Relaxed crystal structures

Li2Ti2As2O (I4/mmm), relaxed in r2SCAN:
{"group": "I4/mmm", "cell": {"a": 4.006, "c": 13.898}, "sites": [["O", "2a", 0, 0, 0], ["Ti", "4c", 0, 0.5, 0], ["Li", "4e", 0, 0, 0.1798], ["As", "4e", 0, 0, 0.3687]]}

Na2Ti2Ge2O (I4/mmm), relaxed in r2SCAN:
{"group": "I4/mmm", "cell": {"a": 4.055, "c": 15.633}, "sites": [["O", "2a", 0, 0, 0], ["Ti", "4c", 0, 0.5, 0], ["Na", "4e", 0, 0, 0.1819], ["Ge", "4e", 0, 0, 0.3848]]}

Na2Nb2As2O (I4/mmm), relaxed in PBEsol:
{"group": "I4/mmm", "cell": {"a": 4.131, "c": 15.314}, "sites": [["O", "2a", 0, 0, 0], ["Nb", "4c", 0, 0.5, 0], ["Na", "4e", 0, 0, 0.1823], ["As", "4e", 0, 0, 0.3806]]}

Na2V2As2O (I4/mmm), relaxed in r2SCAN:
{"group": "I4/mmm", "cell": {"a": 4.024, "c": 14.849}, "sites": [["O", "2a", 0, 0, 0], ["V", "4c", 0, 0.5, 0], ["Na", "4e", 0, 0, 0.1763], ["As", "4e", 0, 0, 0.3831]]}

Ba2Ti2Si2O (I4/mmm), relaxed in r2SCAN:
{"group": "I4/mmm", "cell": {"a": 4.111, "c": 21.56}, "sites": [["O", "2a", 0, 0, 0], ["Ti", "4c", 0, 0.5, 0], ["Ba", "4e", 0, 0, 0.1511], ["Si", "4e", 0, 0, 0.4192]]}

K2Ti2Si2O (I4/mmm), relaxed in r2SCAN:
{"group": "I4/mmm", "cell": {"a": 4.087, "c": 21.128}, "sites": [["O", "2a", 0, 0, 0], ["Ti", "4c", 0, 0.5, 0], ["K", "4e", 0, 0, 0.1575], ["Si", "4e", 0, 0, 0.4202]]}

Sr2Rh4B (I4/mmm), relaxed in r2SCAN:
{"group": "I4/mmm", "cell": {"a": 4.28, "c": 14.94}, "sites": [["B", "2a", 0, 0, 0], ["Rh", "4c", 0, 0.5, 0], ["Rh", "4e", 0, 0, 0.1324], ["Sr", "4e", 0, 0, 0.3496]]}
